Relaxed structures: P6/mmm NbB2(11-20) on P3221 SiO2(10-10)

3 cells of NbB2(11-20) on 2 of SiO2(10-10), with [1-100] along [0001]; the film is strained by +0.3% and −2.1% in the plane and +0.6% along its normal. The learned potential PET-MAD placed the film on the substrate, for up to three pairs of terminations. DFT then relaxed up to 6 Å on each side of the interface, with the rest of the substrate held and the rest of the film rigid, and the same atoms of each slab alone.

The interface (48 B, 24 Nb, 60 O and 30 Si atoms), relaxed in r2SCAN+rVV10:
162
Lattice="0 5.3827 0 -9.748 0 0 0 0 48" pbc="T T F"
O -5.275 4.505 7.295
O -0.401 4.505 7.295
Si -4.905 3.753 8.546
Si -0.031 3.753 8.546
O -5.613 2.419 9.088
O -0.739 2.419 9.088
O -8.673 4.196 9.642
O -3.799 4.196 9.642
O -7.62 1.178 10.232
O -2.746 1.178 10.232
Si -6.153 1.794 10.478
Si -1.279 1.794 10.478
Si -8.588 5.38 10.754
Si -3.714 5.38 10.754
O -5.193 0.599 10.984
O -0.319 0.599 10.984
O -6.186 2.972 11.58
O -1.312 2.972 11.58
O -8.052 4.76 12.137
O -3.178 4.76 12.137
Si -7.129 3.579 12.74
Si -2.255 3.579 12.74
O -8.072 2.396 13.305
O -3.198 2.396 13.305
O -6.204 4.193 13.905
O -1.33 4.193 13.905
O -5.219 1.19 14.473
O -0.345 1.19 14.473
Si -8.616 1.794 14.699
Si -3.742 1.794 14.699
Si -6.179 0 14.999
Si -1.305 0 14.999
O -7.656 0.604 15.225
O -2.782 0.604 15.225
O -8.641 2.984 15.794
O -3.767 2.984 15.794
O -5.636 4.779 16.392
O -0.762 4.779 16.392
Si -9.575 3.588 16.96
Si -4.701 3.588 16.96
O -5.636 2.398 17.528
O -0.762 2.398 17.528
O -8.641 4.193 18.126
O -3.767 4.193 18.126
O -7.656 1.19 18.695
O -2.782 1.19 18.695
Si -6.179 1.794 18.92
Si -1.305 1.794 18.92
Si -8.616 0 19.22
Si -3.742 0 19.22
O -5.219 0.604 19.446
O -0.345 0.604 19.446
O -6.204 2.984 20.015
O -1.33 2.984 20.015
O -8.073 4.779 20.613
O -3.199 4.779 20.613
Si -7.138 3.588 21.181
Si -2.264 3.588 21.181
O -8.073 2.398 21.749
O -3.199 2.398 21.749
O -6.204 4.193 22.347
O -1.33 4.193 22.347
O -5.219 1.19 22.916
O -0.345 1.19 22.916
Si -8.616 1.794 23.141
Si -3.742 1.794 23.141
Si -6.175 0.008 23.432
Si -1.298 5.382 23.44
O -7.658 0.595 23.644
O -2.776 0.603 23.667
O -3.734 2.987 24.238
O -8.742 2.904 24.318
O -5.585 4.812 24.807
O -0.736 4.795 24.836
Si -4.782 3.523 25.346
O -5.87 2.332 25.536
Si -9.69 3.531 25.466
O -1.091 2.498 26.007
O -3.983 3.935 26.706
O -8.751 3.964 26.722
O -7.936 1.103 26.801
Si -6.458 1.749 26.92
O -3.053 0.967 27.103
Si -1.57 1.551 27.207
O -5.566 0.496 27.375
O -0.532 0.385 27.492
Si -8.722 5.33 27.643
Si -4.119 5.243 27.712
O -6.422 3.01 27.921
O -1.564 2.433 28.652
B -8.164 5.376 29.694
Nb -6.428 3.409 29.8
B -4.682 5.363 29.825
B -1.578 1.615 29.891
B -8.131 1.704 29.901
B -4.736 1.696 29.94
Nb -3.165 3.564 29.936
Nb -9.717 3.52 29.96
B -1.592 5.317 29.974
Nb -6.439 0.805 31.346
B -8.038 4.411 31.304
Nb -9.675 0.811 31.423
B -8.058 2.629 31.379
B -4.812 2.63 31.399
B -1.563 2.597 31.398
B -4.83 4.409 31.353
B -1.569 4.406 31.443
Nb -3.195 0.827 31.47
Nb -9.663 3.511 32.935
Nb -6.441 3.513 32.945
Nb -3.202 3.517 32.943
B -8.045 5.308 32.931
B -8.046 1.718 32.959
B -4.831 1.724 32.973
B -1.555 1.723 32.974
B -4.831 5.309 32.956
B -1.557 5.291 33.001
Nb -9.664 0.818 34.496
Nb -6.44 0.814 34.5
Nb -3.201 0.825 34.509
B -8.052 2.615 34.519
B -4.823 2.619 34.524
B -1.557 2.619 34.52
B -8.057 4.409 34.52
B -4.816 4.409 34.526
B -1.559 4.41 34.526
B -8.06 1.719 36.084
B -4.811 1.719 36.084
B -1.562 1.719 36.084
Nb -9.685 3.513 36.084
Nb -6.435 3.513 36.084
Nb -3.186 3.513 36.084
B -8.06 5.308 36.084
B -4.811 5.308 36.084
B -1.562 5.308 36.084
Nb -9.685 0.822 37.633
Nb -6.435 0.822 37.633
Nb -3.186 0.822 37.633
B -8.061 2.617 37.633
B -4.812 2.617 37.633
B -1.562 2.617 37.633
B -8.062 4.408 37.632
B -4.812 4.408 37.632
B -1.563 4.408 37.632
B -8.061 1.721 39.2
B -4.812 1.721 39.2
B -1.562 1.721 39.2
Nb -9.684 3.512 39.219
Nb -6.435 3.512 39.219
Nb -3.186 3.512 39.219
B -8.062 5.303 39.2
B -4.812 5.303 39.2
B -1.563 5.303 39.2
Nb -9.687 0.818 40.67
Nb -6.437 0.818 40.67
Nb -3.188 0.818 40.67
B -8.061 2.638 40.729
B -4.811 2.638 40.729
B -1.562 2.638 40.729
B -8.061 4.383 40.728
B -4.811 4.383 40.728
B -1.562 4.383 40.728

The strained slab of P6/mmm NbB2(11-20) alone (48 B and 24 Nb atoms), relaxed in r2SCAN+rVV10:
72
Lattice="0 5.3827 0 -9.748 0 0 0 0 24" pbc="T T F"
B -8.057 1.683 6.545
B -4.808 1.683 6.545
B -1.558 1.683 6.545
B -8.057 5.342 6.545
B -4.808 5.342 6.545
B -1.558 5.342 6.545
Nb -9.681 3.513 6.617
Nb -6.432 3.513 6.617
Nb -3.183 3.513 6.617
Nb -9.682 0.821 8.094
Nb -6.432 0.821 8.094
Nb -3.183 0.821 8.094
B -8.057 2.612 8.077
B -4.808 2.612 8.077
B -1.558 2.612 8.077
B -8.057 4.413 8.077
B -4.808 4.413 8.077
B -1.558 4.413 8.077
Nb -9.682 3.513 9.64
Nb -6.432 3.513 9.64
Nb -3.183 3.513 9.64
B -8.057 1.721 9.653
B -4.808 1.721 9.653
B -1.558 1.721 9.653
B -8.057 5.305 9.653
B -4.808 5.305 9.653
B -1.558 5.305 9.653
Nb -9.681 0.821 11.199
Nb -6.432 0.821 11.199
Nb -3.183 0.821 11.199
B -8.057 2.613 11.213
B -4.808 2.613 11.213
B -1.558 2.613 11.213
B -8.057 4.412 11.213
B -4.808 4.412 11.213
B -1.558 4.412 11.213
B -8.057 1.718 12.776
B -4.807 1.718 12.776
B -1.558 1.718 12.776
Nb -9.681 3.513 12.776
Nb -6.432 3.513 12.776
Nb -3.183 3.513 12.776
B -8.057 5.307 12.776
B -4.807 5.307 12.776
B -1.558 5.307 12.776
Nb -9.681 0.822 14.326
Nb -6.432 0.822 14.326
Nb -3.182 0.822 14.326
B -8.057 2.616 14.325
B -4.808 2.616 14.325
B -1.559 2.616 14.325
B -8.058 4.407 14.324
B -4.809 4.407 14.324
B -1.559 4.407 14.324
B -8.058 1.72 15.892
B -4.808 1.72 15.892
B -1.559 1.72 15.892
Nb -9.681 3.511 15.912
Nb -6.431 3.511 15.912
Nb -3.182 3.511 15.912
B -8.058 5.302 15.892
B -4.809 5.302 15.892
B -1.559 5.302 15.892
Nb -9.683 0.818 17.362
Nb -6.434 0.818 17.362
Nb -3.184 0.818 17.362
B -8.057 2.638 17.422
B -4.808 2.638 17.422
B -1.558 2.638 17.422
B -8.057 4.382 17.421
B -4.808 4.382 17.421
B -1.558 4.382 17.421

The interface (48 B, 24 Nb, 60 O and 30 Si atoms), relaxed in r2SCAN+rVV10:
162
Lattice="0 5.3827 0 -9.748 0 0 0 0 46.08" pbc="T T F"
O -8.764 3.945 6.705
O -3.89 3.945 6.705
O -6.995 0.761 6.944
O -2.122 0.761 6.944
Si -8.28 5.165 7.494
Si -3.406 5.165 7.494
Si -5.91 1.584 7.712
Si -1.036 1.584 7.712
O -9.342 1.032 7.801
O -4.468 1.032 7.801
O -6.19 2.802 8.656
O -1.316 2.802 8.656
O -7.778 4.863 9.059
O -2.904 4.863 9.059
Si -7.112 3.586 9.754
Si -2.238 3.586 9.754
O -8.122 2.469 10.329
O -3.248 2.469 10.329
O -6.176 4.16 10.94
O -1.302 4.16 10.94
O -5.216 1.18 11.463
O -0.342 1.18 11.463
Si -8.619 1.802 11.708
Si -3.745 1.802 11.708
Si -6.179 0 12.009
Si -1.305 0 12.009
O -7.656 0.604 12.235
O -2.782 0.604 12.235
O -8.641 2.984 12.803
O -3.767 2.984 12.803
O -5.636 4.779 13.401
O -0.762 4.779 13.401
Si -9.575 3.588 13.97
Si -4.701 3.588 13.97
O -5.636 2.398 14.538
O -0.762 2.398 14.538
O -8.641 4.193 15.136
O -3.767 4.193 15.136
O -7.656 1.19 15.704
O -2.782 1.19 15.704
Si -6.179 1.794 15.93
Si -1.305 1.794 15.93
Si -8.616 0 16.23
Si -3.742 0 16.23
O -5.219 0.604 16.456
O -0.345 0.604 16.456
O -6.204 2.984 17.024
O -1.33 2.984 17.024
O -8.073 4.779 17.622
O -3.199 4.779 17.622
Si -7.138 3.588 18.191
Si -2.264 3.588 18.191
O -8.073 2.398 18.759
O -3.199 2.398 18.759
O -6.204 4.193 19.357
O -1.33 4.193 19.357
O -5.219 1.19 19.925
O -0.345 1.19 19.925
Si -8.616 1.794 20.151
Si -3.742 1.794 20.151
Si -6.179 0 20.451
Si -1.305 0 20.451
O -7.656 0.604 20.677
O -2.782 0.604 20.677
O -8.641 2.984 21.245
O -3.767 2.984 21.245
O -5.615 4.826 21.841
O -0.724 4.789 21.842
Si -4.653 3.658 22.395
Si -9.52 3.624 22.451
O -5.593 2.531 23.025
O -0.701 2.531 23.193
O -3.646 4.278 23.471
O -8.541 4.229 23.588
O -7.649 1.279 23.887
O -2.693 1.223 24.123
Si -6.193 1.827 24.326
Si -1.24 1.791 24.518
Si -8.47 0.095 24.604
Si -3.707 0.061 24.586
O -5.22 0.598 24.73
O -0.215 0.611 24.957
O -6.421 2.874 25.527
O -1.411 2.75 25.839
O -3.188 4.752 25.936
O -7.629 5.131 25.953
O -3.942 2.259 26.565
Si -2.745 3.356 26.615
Si -7.017 3.81 26.695
O -8.495 3.107 27.23
B -5.95 3.754 28.448
Nb -4.172 1.804 28.492
B -8.991 3.755 28.468
B -9.069 0.061 28.629
B -5.841 0.092 28.559
B -2.533 0.068 28.585
Nb -0.954 1.791 28.641
B -2.498 3.715 28.557
Nb -7.458 1.791 28.654
B -9.063 2.765 30.042
B -5.818 2.751 30.028
Nb -4.214 4.556 30.024
B -9.078 0.951 30.113
B -5.792 0.973 30.095
B -2.575 0.974 30.095
B -2.578 2.75 30.052
Nb -7.433 4.576 30.142
Nb -0.938 4.55 30.094
B -2.566 0.06 31.646
Nb -7.435 1.871 31.629
Nb -4.206 1.872 31.633
Nb -0.941 1.867 31.631
B -9.067 3.648 31.64
B -2.577 3.648 31.622
B -5.808 3.651 31.627
B -9.069 0.077 31.678
B -5.803 0.065 31.658
B -9.064 0.975 33.208
B -5.816 0.969 33.206
B -2.567 0.969 33.2
B -9.063 2.767 33.208
B -5.814 2.767 33.209
B -2.567 2.766 33.206
Nb -7.426 4.556 33.189
Nb -4.195 4.551 33.171
Nb -0.95 4.55 33.183
B -9.064 0.074 34.767
B -5.814 0.074 34.767
B -2.565 0.074 34.767
Nb -7.439 1.868 34.767
Nb -4.19 1.868 34.767
Nb -0.94 1.868 34.767
B -9.064 3.662 34.767
B -5.814 3.662 34.767
B -2.565 3.662 34.767
B -9.065 0.971 36.315
B -5.815 0.971 36.315
B -2.566 0.971 36.315
B -9.065 2.762 36.315
B -5.816 2.762 36.315
B -2.567 2.762 36.315
Nb -7.439 4.56 36.316
Nb -4.19 4.56 36.316
Nb -0.94 4.56 36.316
B -9.065 0.076 37.883
B -5.815 0.076 37.883
B -2.566 0.076 37.883
Nb -7.439 1.867 37.902
Nb -4.189 1.867 37.902
Nb -0.94 1.867 37.902
B -9.065 3.657 37.883
B -5.816 3.657 37.883
B -2.566 3.657 37.883
B -9.064 0.993 39.412
B -5.815 0.993 39.412
B -2.565 0.993 39.412
B -9.064 2.737 39.411
B -5.815 2.737 39.411
B -2.566 2.737 39.411
Nb -7.441 4.556 39.352
Nb -4.192 4.556 39.352
Nb -0.942 4.556 39.352
